Crystal record: Ba2SbF (P4/mmm)

The formula and the starting structure were drawn at random, so another structure may well be more stable.

Method
PBEsol: plane-wave DFT (Quantum ESPRESSO), gave the structure
SevenNet-0: machine-learned potential, relaxed for itself
PBE: plane-wave DFT (GPAW), relaxed for itself

Computing times, on virtual CPUs of a shared server
Method | k-points | One run
PBEsol (Quantum ESPRESSO) | 7×7×8 | 2.1 min on 2 CPUs
PBE (GPAW) | 7×7×8 | not given
r2SCAN (VASP) | 7×7×8 | not given
HSE06 (VASP) | 4×4×4 | not given
SevenNet-0 | n/a | under 1 s on 1 CPU
One run is the wall time to compute the 4-atom cell from scratch, at fixed geometry with those k-points, plus any analysis of its bands, orbitals and charges, which differs between methods.

A review of the runs doubts the band gap from HSE06 (VASP), as the step to a band edge, which was taken from another method's bands, may not hold here.

Properties
Property | PBEsol | SevenNet-0 | PBE
Formation energy (eV/atom) | −2.062 | −2.058 | n/a
Volume per atom (Å³) | 33.63 | 36.16 | 35.57
Bulk modulus (GPa) | 36 | 30 | n/a
Shear modulus (GPa) | 23 | 13 | n/a
Debye temperature from elasticity (K) | 216 | 167 | n/a

It has no band gap in PBEsol. Local-orbital RPBE in the program SIESTA disagrees on the band gap, giving 0.31 eV.

Stability
At 0 K, SevenNet-0 finds no imaginary vibration in a supercell of 32 atoms.

Structure
The crystal is tetragonal (P4/mmm). Its primitive cell in extended XYZ format, in Å:
4
Lattice="5.4376 0 0 0 5.4376 0 0 0 4.549" pbc="T T T"
F 0 0 0
Sb 2.719 2.719 2.274
Ba 2.719 0 0
Ba 0 2.719 0

Ba has 2 F at 2.72 and 4 Sb at 3.54 Å.